Relaxed point defects in Cd8Te7Se (F-43m)

Each is one defect in a periodic cell, named by the atoms that it adds and removes. Nearby atoms may have rearranged, and its site needn't be the most stable one. Unless it was free, the lattice is the bulk crystal's, which may come from another functional.

Br in place of one Se atom (BrCd64Se7Te56, charge +1), relaxed in r2SCAN+rVV10:
128
Lattice="-12.9314 0 12.9314 0 12.9314 12.9314 -12.9314 12.9314 0" pbc="T T T"
Te -3.228 3.231 0.02
Te -6.467 6.466 0.029
Te -9.703 9.705 0.019
Te -3.227 0.024 3.225
Te -6.445 3.237 3.236
Te -0.02 3.231 3.227
Te -3.236 6.448 3.236
Te -9.697 6.487 3.236
Te -12.91 9.709 3.225
Te -6.484 9.698 3.236
Te -9.703 12.913 3.227
Cd -4.915 4.915 4.915
Cd -8.016 8.016 4.915
Cd -11.372 11.374 4.918
Cd -14.488 14.49 4.917
Te -3.237 3.237 6.445
Te -16.138 9.729 6.439
Te -9.697 9.697 6.445
Te -9.723 16.143 6.441
Te -6.467 0.031 6.467
Te -9.697 3.237 6.485
Te -12.903 6.467 6.468
Se -6.467 6.466 6.467
Te -0.029 6.467 6.467
Te -3.236 9.697 6.484
Se -12.932 12.934 6.46
Te -6.466 12.905 6.467
Cd -8.017 4.913 8.017
Cd -4.914 8.016 8.016
Cd -14.468 11.394 8.032
Cd -11.39 14.471 8.031
Cd -11.295 8.094 8.095
Cd -8.094 11.294 8.094
Cd -17.768 14.566 8.094
Cd -14.567 17.767 8.094
Te -9.704 0.023 9.702
Te -12.909 3.231 9.704
Te -6.485 3.237 9.696
Te -16.139 6.443 9.723
Te -9.696 6.448 9.697
Te -3.237 6.487 9.696
Te -19.42 9.726 9.721
Te -12.947 9.699 9.699
Te -6.445 9.697 9.696
Te -0.019 9.706 9.701
Te -16.167 12.917 9.699
Te -9.698 12.948 9.699
Te -3.228 12.912 9.702
Te -6.444 16.146 9.72
Te -12.916 16.167 9.698
Te -9.723 19.421 9.721
Cd -8.094 8.094 11.296
Cd -11.314 11.313 11.315
Cd -14.551 14.55 11.313
Cd -17.769 17.768 11.296
Cd -11.373 4.919 11.374
Cd -14.47 8.03 11.394
Cd -17.834 11.393 11.394
Cd -4.918 11.375 11.372
Cd -20.945 14.489 11.372
Cd -8.03 14.472 11.39
Cd -11.392 17.833 11.393
Cd -14.488 20.945 11.371
Te -12.931 0.011 12.927
Te -9.705 3.23 12.908
Se -12.932 6.46 12.934
Te -6.469 6.466 12.903
Te -16.167 9.7 12.915
Te -9.699 9.699 12.946
Te -3.227 9.708 12.908
Se -19.406 12.934 12.933
Te -12.939 12.931 12.939
Se -6.461 12.934 12.931
Te -16.167 16.167 12.947
Te -9.699 16.167 12.915
Se -12.933 19.405 12.932
Cd -14.489 4.918 14.49
Cd -11.39 8.029 14.473
Cd -20.944 11.372 14.49
Cd -8.031 11.393 14.469
Cd -17.833 14.472 14.472
Cd -4.918 14.49 14.488
Cd -21.016 17.778 14.508
Cd -14.471 17.832 14.472
Cd -11.372 20.944 14.488
Cd -17.778 21.015 14.501
Cd -14.548 24.246 14.547
Cd -17.768 8.093 14.566
Cd -14.555 11.308 14.556
Cd -24.241 14.552 14.551
Cd -11.312 14.551 14.553
Cd -8.094 17.767 14.568
Te -9.719 6.446 16.143
Te -6.439 9.727 16.138
Te -19.42 16.147 16.142
Te -16.142 19.425 16.141
Te -12.915 9.7 16.167
Te -9.699 12.917 16.167
Te -16.167 12.95 16.167
Te -12.948 16.167 16.167
Cd -17.679 17.684 17.678
Cd -21.109 21.118 17.674
Cd -14.565 8.093 17.769
Cd -17.768 11.296 17.77
Cd -11.391 11.391 17.835
Cd -21.013 14.507 17.779
Cd -14.472 14.472 17.835
Cd -8.094 14.566 17.768
Cd -24.287 17.779 17.78
Cd -11.296 17.768 17.769
Cd -14.501 21.014 17.778
Cd -17.779 24.292 17.778
Te -9.717 9.722 19.416
Se -12.933 12.933 19.405
Te -16.144 16.147 19.42
Br -19.4 19.4 19.398
Cd -14.489 11.372 20.944
Cd -11.373 14.489 20.944
Cd -17.779 14.508 21.015
Cd -14.507 17.777 21.015
Cd -24.285 21.015 21.013
Cd -21.015 24.286 21.013
Cd -21.115 17.683 21.11
Cd -17.663 21.129 21.124
Cd -14.553 14.554 24.239
Cd -24.243 24.244 24.243
Cd -17.781 17.778 24.287
Cd -21.014 21.013 24.287

Br in place of one Se atom (BrCd32Se3Te28, charge -1), relaxed in HSE06:
64
Lattice="0 12.9314 0 -12.9314 0 0 0 0 12.9314" pbc="T T T"
Se -6.475 0.01 0.038
Te -3.217 3.204 0.006
Se -0.021 6.459 0.023
Te -9.726 9.704 0.019
Te -6.468 6.459 0.061
Cd -4.871 1.53 1.568
Cd -11.316 1.59 1.637
Cd -8.176 4.76 1.571
Cd -1.535 4.871 1.56
Cd -11.41 8.032 1.559
Cd -4.756 8.156 1.594
Cd -1.609 11.312 1.631
Cd -8.049 11.386 1.563
Te -6.486 3.165 3.144
Te -9.748 6.455 3.152
Te -3.181 6.451 3.168
Te -6.463 9.735 3.165
Te -3.207 0.004 3.263
Te -0.014 3.196 3.254
Te -12.926 9.705 3.263
Te -9.72 12.9 3.268
Cd -5.537 5.504 4.535
Cd -7.47 7.461 4.647
Cd -8.054 1.609 4.831
Cd -11.315 4.873 4.812
Cd -1.622 8.05 4.835
Cd -4.881 11.317 4.82
Cd -1.631 1.634 4.988
Cd -11.295 11.275 4.983
Te -3.439 3.436 6.217
Te -9.485 9.482 6.24
Se 0.001 12.918 6.434
Te -9.704 3.228 6.468
Te -12.928 6.455 6.478
Te -3.244 9.692 6.474
Te -6.464 12.926 6.486
Br -6.611 6.617 7.572
Cd -4.76 1.715 7.948
Cd -1.721 4.776 7.943
Cd -11.379 1.531 7.991
Cd -11.194 8.122 7.965
Cd -8.13 11.198 7.967
Cd -1.545 11.377 7.99
Cd -8.298 4.641 8.427
Cd -4.643 8.297 8.444
Te -3.235 0.023 9.625
Te -0.045 3.218 9.611
Te -12.897 9.679 9.612
Te -9.699 12.88 9.623
Te -6.427 3.108 9.783
Te -3.131 6.406 9.793
Te -9.837 6.48 9.83
Te -6.5 9.825 9.834
Cd -1.617 1.611 11.276
Cd -11.315 11.295 11.275
Cd -8.043 1.453 11.364
Cd -11.508 4.864 11.385
Cd -4.878 4.854 11.354
Cd -1.466 8.036 11.356
Cd -8.07 8.061 11.351
Cd -4.889 11.499 11.4
Te -9.769 3.159 12.835
Te -3.181 9.745 12.839
Te -0.002 12.917 12.906

Sb in place of one Cd atom (Cd31SbSe4Te28, charge +3), relaxed in r2SCAN+rVV10:
64
Lattice="0 12.9314 0 -12.9314 0 0 0 0 12.9314" pbc="T T T"
Te -12.926 0.007 0.039
Se -6.439 0 0.001
Te -3.256 3.233 0.024
Se -0.002 6.496 0.002
Te -9.699 9.676 0.025
Cd -1.621 4.991 1.449
Cd -7.942 11.312 1.451
Sb -11.292 1.641 1.599
Cd -4.909 1.558 1.554
Cd -11.377 8.026 1.555
Cd -4.835 8.097 1.635
Cd -8.028 4.908 1.688
Cd -1.687 11.25 1.738
Te -3.268 0.017 3.246
Te -6.443 3.224 3.219
Te -0.022 3.187 3.219
Te -3.224 6.431 3.242
Te -9.712 6.492 3.221
Te -12.919 9.666 3.245
Te -6.5 9.708 3.242
Te -9.747 12.911 3.22
Cd -8.04 1.694 4.886
Cd -11.241 4.894 4.888
Cd -4.924 4.922 4.912
Cd -8.011 8.011 4.912
Cd -1.642 8.082 4.862
Cd -4.851 11.29 4.864
Cd -1.62 1.436 4.996
Cd -11.501 11.314 4.995
Te -3.222 3.241 6.433
Te -9.694 9.714 6.431
Te -9.711 3.222 6.491
Te -0.014 6.445 6.459
Se -6.472 6.462 6.458
Te -3.245 9.687 6.489
Te -6.488 12.922 6.458
Se -0.015 12.92 6.52
Cd -11.374 1.56 8.017
Cd -8.013 4.921 7.997
Cd -4.921 8.014 8.01
Cd -1.587 11.347 8.038
Cd -4.837 1.612 8.076
Cd -1.637 4.856 8.092
Cd -11.322 8.097 8.074
Cd -8.079 11.299 8.089
Te -9.699 0.027 9.681
Te -12.907 3.235 9.681
Te -6.48 3.252 9.694
Te -9.682 6.455 9.693
Te -3.239 6.489 9.693
Te -6.449 9.696 9.691
Te -0.018 9.71 9.722
Te -3.226 12.913 9.722
Cd -7.921 1.454 11.292
Cd -1.677 1.72 11.251
Cd -4.833 4.861 11.293
Cd -11.481 5.015 11.291
Cd -8.071 8.1 11.294
Cd -11.21 11.255 11.251
Cd -1.572 8.026 11.359
Cd -4.91 11.36 11.358
Te -9.694 3.242 12.886
Te -6.464 6.469 12.919
Te -3.218 9.717 12.916

Sb in place of one Cd atom (Cd63SbSe8Te56, charge +1), relaxed in r2SCAN+rVV10:
128
Lattice="-12.9314 0 12.9314 0 12.9314 12.9314 -12.9314 12.9314 0" pbc="T T T"
Te -3.231 3.235 0.011
Te -9.709 9.708 0.018
Te -6.445 3.241 3.23
Te -0.032 3.213 3.223
Te -9.693 6.49 3.227
Te -3.22 6.451 3.244
Te -12.938 9.697 3.243
Te -6.481 9.713 3.243
Te -9.723 12.9 3.225
Cd -4.917 4.915 4.916
Cd -8.017 8.014 4.912
Cd -11.384 11.359 4.918
Cd -14.503 14.477 4.914
Te -3.223 3.251 6.448
Te -9.682 9.712 6.449
Te -9.759 16.107 6.443
Te -6.462 0.024 6.474
Te -9.692 3.24 6.483
Te -12.9 6.47 6.472
Se -6.46 6.478 6.462
Te -3.228 9.705 6.482
Te -16.073 9.773 6.503
Se -12.934 12.936 6.459
Cd -8.008 4.918 8.008
Cd -4.907 8.021 8.02
Cd -11.4 14.466 8.039
Cd -11.261 8.087 8.088
Cd -8.078 11.32 8.094
Cd -14.404 11.46 8.124
Cd -17.774 14.596 8.086
Cd -14.542 17.782 8.091
Te -9.702 0.017 9.7
Te -12.926 3.243 9.705
Te -6.483 3.251 9.703
Te -9.683 6.447 9.703
Te -16.118 6.52 9.738
Te -3.229 6.485 9.692
Te -12.884 9.715 9.714
Te -6.447 9.705 9.693
Te -0.018 9.703 9.685
Te -3.23 12.915 9.686
Te -16.15 12.985 9.715
Te -9.678 12.973 9.699
Te -12.893 16.195 9.7
Te -19.368 9.798 9.815
Cd -8.084 8.099 11.304
Cd -11.263 11.348 11.334
Cd -14.511 14.599 11.332
Cd -17.759 17.775 11.306
Cd -11.368 4.911 11.373
Cd -4.915 11.38 11.37
Cd -20.952 14.492 11.369
Cd -8.003 14.508 11.377
Cd -11.35 17.864 11.377
Cd -14.482 20.948 11.368
Cd -14.406 8.112 11.454
Cd -17.746 11.483 11.481
Te -9.714 3.221 12.909
Te -19.382 6.48 12.948
Se -12.929 6.464 12.932
Te -6.469 6.465 12.915
Te -3.236 9.7 12.9
Te -0.012 12.923 12.929
Se -19.411 12.954 12.946
Te -12.908 12.957 12.937
Se -6.451 12.952 12.922
Te -9.685 16.182 12.91
Se -12.913 19.42 12.919
Te -16.143 9.721 12.971
Te -9.677 9.714 12.953
Te -16.15 16.185 12.953
Cd -14.488 4.906 14.494
Cd -11.384 8.045 14.471
Cd -20.954 11.372 14.494
Cd -7.999 11.403 14.478
Cd -24.252 14.538 14.549
Cd -17.819 14.48 14.473
Cd -4.906 14.476 14.501
Cd -21.026 17.771 14.522
Cd -14.453 17.859 14.471
Cd -17.78 21.015 14.522
Cd -11.387 20.958 14.501
Cd -14.566 24.227 14.544
Cd -17.768 8.091 14.598
Cd -14.513 11.347 14.586
Cd -11.287 14.573 14.561
Cd -8.083 17.777 14.554
Te -9.752 6.447 16.113
Te -19.43 16.107 16.106
Te -16.176 19.377 16.143
Te -12.898 9.716 16.176
Te -6.489 9.683 16.156
Te -9.684 12.93 16.16
Te -16.152 12.965 16.171
Te -12.936 16.18 16.161
Te -16.174 25.858 16.174
Cd -17.844 17.737 17.733
Cd -14.55 8.104 17.773
Cd -17.755 11.309 17.772
Cd -11.354 11.391 17.849
Cd -21.035 14.515 17.77
Cd -14.466 14.495 17.842
Cd -8.088 14.569 17.767
Cd -24.273 17.76 17.767
Cd -11.287 17.768 17.763
Cd -21.022 20.922 17.765
Cd -14.537 20.956 17.76
Cd -17.824 24.239 17.774
Se -19.549 19.197 19.228
Te -12.931 6.475 19.384
Te -9.686 9.688 19.375
Te -19.391 12.932 19.383
Se -12.916 12.947 19.392
Te -16.17 16.161 19.368
Cd -14.476 11.383 20.936
Cd -21.042 17.744 20.931
Sb -17.91 20.942 20.914
Cd -17.774 14.531 21.008
Cd -11.374 14.493 20.952
Cd -14.53 17.75 20.971
Cd -24.257 21.018 21.009
Cd -21.033 24.257 20.994
Te -19.408 16.169 22.606
Te -22.618 19.391 22.603
Cd -14.561 14.536 24.238
Cd -24.256 24.234 24.234
Cd -17.812 17.75 24.263
Cd -21.05 20.985 24.279

Sb in place of one Cd atom (Cd31SbSe4Te28, charge +1), relaxed in HSE06:
64
Lattice="0 12.9314 0 -12.9314 0 0 0 0 12.9314" pbc="T T T"
Se -6.478 0.025 0.011
Te -3.234 3.236 0.012
Se -12.905 6.452 0.011
Te -9.693 9.696 0.012
Te -3.22 9.709 0.017
Te -12.929 12.927 0.003
Cd -1.544 4.903 1.55
Cd -8.026 11.386 1.549
Cd -4.895 1.548 1.562
Cd -11.304 1.624 1.615
Cd -8.088 4.842 1.582
Cd -11.382 8.035 1.561
Cd -4.841 8.088 1.62
Cd -1.602 11.327 1.643
Te -6.487 3.193 3.186
Te -0.027 3.214 3.225
Te -9.737 6.444 3.186
Te -3.237 6.441 3.216
Te -6.489 9.693 3.216
Te -9.714 12.901 3.226
Te -0.008 9.69 3.267
Te -3.239 12.921 3.267
Cd -8.105 1.61 4.824
Cd -11.318 4.824 4.823
Cd -4.907 4.833 4.809
Cd -8.097 8.023 4.809
Cd -1.622 8.036 4.837
Cd -4.893 11.308 4.836
Cd -1.554 1.558 4.91
Cd -11.372 11.375 4.91
Se -6.592 6.338 6.256
Te -3.238 3.244 6.439
Te -9.686 9.692 6.439
Te -6.456 0.021 6.465
Te -9.737 3.192 6.46
Te -12.908 6.472 6.464
Se -0.012 12.918 6.468
Te -3.253 9.677 6.565
Cd -11.387 1.544 8.034
Cd -1.585 4.827 8.038
Cd -8.061 4.868 7.965
Cd -8.104 11.346 8.038
Cd -4.84 1.65 8.081
Sb -4.982 7.949 8.073
Cd -11.28 8.088 8.08
Cd -1.501 11.428 8.101
Te -9.678 0.019 9.699
Te -3.224 0.028 9.701
Te -12.912 3.252 9.7
Te -6.476 3.264 9.675
Te -9.666 6.453 9.675
Te -12.902 9.704 9.699
Te -3.112 6.514 9.775
Te -6.417 9.819 9.775
Cd -1.594 1.645 11.322
Cd -4.846 4.843 11.311
Cd -8.088 8.084 11.31
Cd -11.283 11.333 11.319
Cd -8.008 1.586 11.358
Cd -11.344 4.922 11.358
Cd -1.445 8.109 11.472
Cd -4.821 11.485 11.472
Te -9.705 3.225 12.899
Te -6.453 6.477 12.918

Sb in place of one Cd atom (Cd31SbSe4Te28, atomic moments summing to 0.5 μB), loosely relaxed in HSE06:
64
Lattice="0 12.9314 0 -12.9314 0 0 0 0 12.9314" pbc="T T T"
Te -3.221 3.212 0.048
Te -9.716 9.709 0.049
Te -3.206 9.723 0
Cd -1.543 4.932 1.547
Cd -7.996 11.387 1.547
Cd -4.896 1.52 1.569
Cd -11.295 1.636 1.612
Cd -8.071 4.859 1.569
Cd -11.41 8.034 1.569
Cd -4.834 8.097 1.615
Cd -1.592 11.337 1.644
Te -6.473 3.201 3.172
Te -0.017 3.235 3.219
Te -9.729 6.457 3.172
Te -3.197 6.489 3.223
Te -6.44 9.734 3.225
Te -9.695 12.913 3.218
Te -0.005 9.696 3.269
Te -3.234 12.924 3.268
Cd -8.086 1.623 4.829
Cd -11.307 4.843 4.829
Cd -4.869 4.856 4.776
Cd -8.074 8.061 4.776
Cd -1.549 1.567 4.901
Cd -1.694 8.18 4.928
Cd -4.75 11.236 4.93
Cd -11.362 11.381 4.901
Se -6.658 6.272 6.189
Te -6.426 0.02 6.435
Te -3.229 3.258 6.435
Te -12.91 6.504 6.434
Te -9.671 9.701 6.435
Te -9.748 3.181 6.464
Se 0.001 12.93 6.451
Te -3.335 9.594 6.678
Cd -1.572 11.355 7.943
Cd -11.397 1.533 8.036
Cd -8.068 4.861 7.976
Cd -1.576 4.863 8.027
Cd -8.067 11.355 8.028
Cd -4.832 1.642 8.079
Cd -11.286 8.096 8.078
Sb -5.395 7.536 8.389
Te -9.665 0.028 9.689
Te -3.18 0.028 9.668
Te -12.902 3.264 9.689
Te -6.453 3.274 9.679
Te -9.655 6.476 9.679
Te -12.898 9.749 9.669
Te -3.104 6.468 9.795
Te -6.462 9.826 9.795
Cd -7.987 1.593 11.346
Cd -1.591 1.658 11.309
Cd -4.801 4.835 11.331
Cd -11.337 4.942 11.346
Cd -8.095 8.129 11.33
Cd -11.27 11.339 11.31
Cd -1.446 8.131 11.411
Cd -4.799 11.483 11.412
Te -12.919 0.011 12.927
Se -6.459 0.018 12.918
Te -9.694 3.236 12.888
Se -12.911 6.47 12.918
Te -6.44 6.489 12.905

Co in place of one Cd atom (Cd31CoSe4Te28, charge +1, atomic moments summing to 2 μB), relaxed in r2SCAN+rVV10:
64
Lattice="0 12.9314 0 -12.9314 0 0 0 0 12.9314" pbc="T T T"
Te -3.246 3.229 0.02
Te -6.489 6.444 0.003
Te -9.705 9.687 0.021
Te -12.809 0.123 0.127
Te -9.849 3.089 0.132
Cd -4.918 1.541 1.551
Co -11.332 1.602 1.636
Cd -8.126 4.807 1.596
Cd -1.518 4.878 1.552
Cd -11.393 8.015 1.55
Cd -4.837 8.096 1.616
Cd -8.054 11.417 1.551
Cd -1.582 11.352 1.62
Te -9.828 0.104 3.097
Te -12.83 3.105 3.099
Te -3.237 0.013 3.234
Te -6.461 3.229 3.221
Te -3.22 6.429 3.221
Te -9.705 6.472 3.22
Te -12.921 9.697 3.234
Te -6.505 9.714 3.22
Cd -8.126 1.629 4.796
Cd -11.305 4.807 4.796
Cd -1.622 8.087 4.842
Cd -4.847 11.311 4.841
Cd -1.514 1.564 4.867
Cd -4.911 4.911 4.908
Cd -8.023 8.024 4.906
Cd -11.371 11.422 4.866
Te -6.495 0.011 6.441
Te -3.217 3.22 6.432
Te -12.922 6.438 6.441
Te -9.713 9.72 6.431
Te -9.716 3.217 6.478
Se -6.477 6.458 6.461
Te -3.24 9.695 6.483
Se -0.009 12.926 6.456
Cd -11.394 1.539 8.016
Cd -8.022 4.912 8.019
Cd -4.918 8.016 8.013
Cd -1.554 11.379 8.023
Cd -4.838 1.626 8.086
Cd -1.617 4.845 8.085
Cd -11.307 8.098 8.084
Cd -8.088 11.317 8.085
Te -9.702 0.024 9.703
Te -3.209 0 9.725
Te -12.911 3.231 9.703
Te -6.507 3.216 9.715
Te -9.718 6.429 9.714
Te -3.233 6.481 9.695
Te -6.452 9.702 9.695
Te -0.002 9.724 9.726
Cd -4.844 4.849 11.299
Cd -8.084 8.09 11.299
Cd -8.066 1.578 11.427
Cd -1.579 1.639 11.352
Cd -11.357 4.871 11.425
Cd -1.548 8.023 11.377
Cd -11.294 11.354 11.352
Cd -4.91 11.386 11.378
Se -6.48 0 12.929
Se -0.004 6.454 12.929
Te -3.21 9.723 12.926

Co in place of one Cd atom (Cd31CoSe4Te28, charge +3, atomic moments summing to 1.9 μB), loosely relaxed in r2SCAN+rVV10:
64
Lattice="0 12.9314 0 -12.9314 0 0 0 0 12.9314" pbc="T T T"
Se -6.479 0.001 0.005
Te -3.238 3.221 0.026
Te -6.495 6.438 0.01
Se -0.003 6.455 0.005
Te -9.713 9.697 0.026
Te -12.799 0.136 0.144
Te -9.857 3.079 0.136
Cd -1.511 4.879 1.542
Cd -11.393 8.015 1.548
Cd -8.053 11.423 1.543
Cd -4.918 1.541 1.55
Co -11.326 1.609 1.623
Cd -8.128 4.806 1.606
Cd -4.828 8.105 1.614
Cd -1.579 11.355 1.622
Te -9.856 0.122 3.095
Te -12.812 3.079 3.096
Te -3.238 0.013 3.234
Te -6.459 3.227 3.221
Te -3.218 6.419 3.219
Te -9.707 6.476 3.22
Te -12.921 9.695 3.234
Te -6.513 9.716 3.22
Cd -8.126 1.635 4.794
Cd -11.298 4.809 4.795
Cd -1.625 8.094 4.834
Cd -4.84 11.31 4.835
Cd -1.51 1.549 4.876
Cd -4.917 4.915 4.913
Cd -8.017 8.017 4.912
Cd -11.387 11.425 4.875
Te -6.498 0.011 6.438
Te -3.211 3.221 6.425
Te -12.922 6.436 6.437
Te -9.713 9.724 6.423
Te -9.713 3.22 6.485
Se -6.478 6.456 6.464
Te -3.245 9.689 6.485
Se -0.009 12.925 6.466
Cd -11.392 1.543 8.013
Cd -8.016 4.918 8.022
Cd -4.924 8.011 8.012
Cd -1.555 11.379 8.017
Cd -4.832 1.631 8.078
Cd -1.619 4.848 8.081
Cd -11.302 8.103 8.076
Cd -8.086 11.315 8.082
Te -9.702 0.027 9.705
Te -12.908 3.233 9.704
Te -6.507 3.214 9.726
Te -9.721 6.427 9.725
Te -3.234 6.48 9.699
Te -6.453 9.7 9.7
Te -0.006 9.719 9.726
Te -3.214 12.927 9.726
Cd -1.585 1.639 11.332
Cd -4.834 4.847 11.297
Cd -8.086 8.1 11.297
Cd -11.295 11.35 11.332
Cd -8.053 1.56 11.428
Cd -11.375 4.882 11.427
Cd -1.548 8.019 11.378
Cd -4.915 11.387 11.38
Te -3.209 9.725 12.926

Co in place of one Cd atom (Cd31CoSe4Te28, charge -1, atomic moments summing to 1.9 μB), relaxed in r2SCAN+rVV10:
64
Lattice="0 12.9314 0 -12.9314 0 0 0 0 12.9314" pbc="T T T"
Te -3.231 3.222 0.019
Se -0.009 6.441 0.015
Te -6.481 6.452 0.006
Te -9.712 9.703 0.019
Se -6.493 12.925 0.015
Te -9.781 3.152 0.074
Te -12.8 0.134 0.171
Cd -4.917 1.549 1.556
Co -11.257 1.677 1.556
Cd -8.123 4.811 1.596
Cd -1.484 4.822 1.608
Cd -11.386 8.017 1.555
Cd -4.84 8.092 1.618
Cd -8.11 11.45 1.608
Cd -1.57 11.363 1.576
Te -9.882 0.132 3.09
Te -12.802 3.052 3.091
Te -3.229 0.009 3.233
Te -6.475 3.221 3.239
Te -3.22 6.426 3.218
Te -9.713 6.46 3.238
Te -12.924 9.705 3.234
Te -6.507 9.713 3.217
Cd -8.175 1.574 4.768
Cd -11.359 4.761 4.767
Cd -1.617 8.082 4.832
Cd -4.853 11.317 4.832
Cd -1.498 1.595 4.856
Cd -4.916 4.907 4.9
Cd -8.029 8.021 4.9
Cd -11.34 11.438 4.855
Te -6.496 0.014 6.441
Te -3.224 3.225 6.434
Te -12.919 6.438 6.442
Te -9.71 9.713 6.435
Te -9.708 3.227 6.472
Se -6.473 6.463 6.463
Te -3.234 9.7 6.476
Se -0.007 12.928 6.462
Cd -11.383 1.551 8.017
Cd -8.028 4.906 8.014
Cd -4.912 8.023 8.012
Cd -1.548 11.385 8.027
Cd -4.841 1.62 8.077
Cd -1.612 4.837 8.082
Cd -11.312 8.094 8.076
Cd -8.096 11.322 8.083
Te -9.713 0.009 9.715
Te -3.218 0 9.724
Te -12.925 3.222 9.715
Te -6.493 3.222 9.706
Te -9.712 6.441 9.706
Te -3.231 6.478 9.698
Te -6.455 9.703 9.699
Te -0.001 9.716 9.724
Cd -4.839 4.837 11.311
Cd -8.096 8.094 11.312
Cd -8.058 1.583 11.414
Cd -1.55 1.571 11.388
Cd -11.35 4.876 11.414
Cd -1.541 8.017 11.385
Cd -11.363 11.384 11.389
Cd -4.917 11.393 11.387
Te -3.222 9.711 12.921

Co in place of one Cd atom (Cd31CoSe4Te28, atomic moments summing to 2.7 μB), relaxed in r2SCAN+rVV10:
64
Lattice="0 12.9314 0 -12.9314 0 0 0 0 12.9314" pbc="T T T"
Se -6.479 0 0.002
Te -3.238 3.229 0.018
Te -6.493 6.44 0.012
Se -0.004 6.454 0.002
Te -9.705 9.696 0.018
Te -12.823 0.111 0.107
Te -9.841 3.095 0.124
Cd -4.914 1.549 1.55
Cd -11.385 8.019 1.549
Co -11.339 1.596 1.631
Cd -8.137 4.796 1.599
Cd -1.516 4.869 1.564
Cd -4.844 8.089 1.615
Cd -8.063 11.419 1.563
Cd -1.581 11.352 1.601
Te -9.817 0.106 3.115
Te -12.829 3.116 3.116
Te -3.23 0.015 3.23
Te -6.455 3.235 3.226
Te -3.217 6.434 3.223
Te -9.7 6.477 3.226
Te -12.917 9.705 3.23
Te -6.5 9.716 3.222
Cd -8.127 1.623 4.796
Cd -11.313 4.806 4.796
Cd -1.616 8.09 4.836
Cd -4.844 11.316 4.837
Cd -1.513 1.574 4.865
Cd -4.909 4.914 4.907
Cd -8.022 8.026 4.906
Cd -11.359 11.424 4.865
Te -6.491 0.013 6.441
Te -3.22 3.222 6.434
Te -12.921 6.443 6.442
Te -9.712 9.716 6.435
Se -0.004 -0.001 6.456
Te -9.706 3.229 6.479
Se -6.476 6.459 6.467
Te -3.236 9.697 6.478
Cd -11.384 1.55 8.013
Cd -8.025 4.909 8.027
Cd -4.915 8.019 8.013
Cd -1.551 11.382 8.019
Cd -4.845 1.624 8.083
Cd -1.619 4.845 8.079
Cd -11.309 8.089 8.084
Cd -8.089 11.317 8.08
Te -9.702 0.02 9.7
Te -12.916 3.233 9.699
Te -6.504 3.216 9.722
Te -9.718 6.43 9.722
Te -3.236 6.477 9.697
Te -6.456 9.699 9.698
Te -0.004 9.718 9.719
Te -3.215 12.93 9.719
Cd -1.582 1.622 11.345
Cd -4.847 4.844 11.305
Cd -8.089 8.087 11.305
Cd -11.312 11.352 11.345
Cd -8.073 1.576 11.427
Cd -11.36 4.862 11.426
Cd -1.548 8.021 11.376
Cd -4.912 11.387 11.376
Te -3.217 9.716 12.924

Co in place of one Cd atom (Cd31CoSe4Te28, charge +2, atomic moments summing to 1.3 μB), loosely relaxed in r2SCAN+rVV10:
64
Lattice="0 12.9314 0 -12.9314 0 0 0 0 12.9314" pbc="T T T"
Se -6.481 0.004 0.001
Te -3.241 3.226 0.027
Te -6.49 6.444 0.01
Se 0 6.452 0.001
Te -9.707 9.695 0.026
Te -12.802 0.132 0.14
Te -9.856 3.079 0.14
Cd -1.513 4.879 1.545
Cd -8.054 11.423 1.545
Cd -4.919 1.54 1.553
Co -11.335 1.601 1.625
Cd -8.129 4.804 1.598
Cd -11.393 8.014 1.551
Cd -4.835 8.098 1.612
Cd -1.586 11.346 1.622
Te -9.852 0.126 3.097
Te -12.81 3.082 3.098
Te -3.236 0.014 3.234
Te -6.458 3.231 3.221
Te -3.215 6.424 3.221
Te -9.702 6.475 3.219
Te -12.919 9.696 3.233
Te -6.509 9.719 3.221
Cd -8.125 1.639 4.797
Cd -11.295 4.809 4.795
Cd -1.623 8.088 4.837
Cd -4.845 11.31 4.837
Cd -1.515 1.552 4.874
Cd -4.911 4.915 4.911
Cd -8.02 8.024 4.91
Cd -11.383 11.42 4.874
Te -6.497 0.012 6.439
Te -3.214 3.218 6.427
Te -12.921 6.436 6.439
Te -9.715 9.722 6.428
Te -9.713 3.221 6.488
Se -6.476 6.459 6.462
Te -3.24 9.694 6.483
Se -0.01 12.924 6.463
Cd -11.396 1.538 8.013
Cd -8.016 4.918 8.023
Cd -4.919 8.016 8.01
Cd -1.555 11.378 8.02
Cd -4.839 1.629 8.083
Cd -1.622 4.846 8.078
Cd -11.304 8.095 8.082
Cd -8.088 11.313 8.08
Te -9.703 0.026 9.703
Te -12.909 3.232 9.702
Te -6.505 3.217 9.723
Te -9.717 6.429 9.723
Te -3.232 6.482 9.696
Te -6.451 9.704 9.697
Te -0.006 9.72 9.727
Te -3.212 12.928 9.727
Cd -1.586 1.643 11.335
Cd -4.842 4.851 11.295
Cd -8.083 8.093 11.295
Cd -11.292 11.347 11.335
Cd -8.063 1.57 11.425
Cd -11.364 4.871 11.425
Cd -1.549 8.019 11.379
Cd -4.913 11.386 11.38
Te -3.209 9.724 12.924
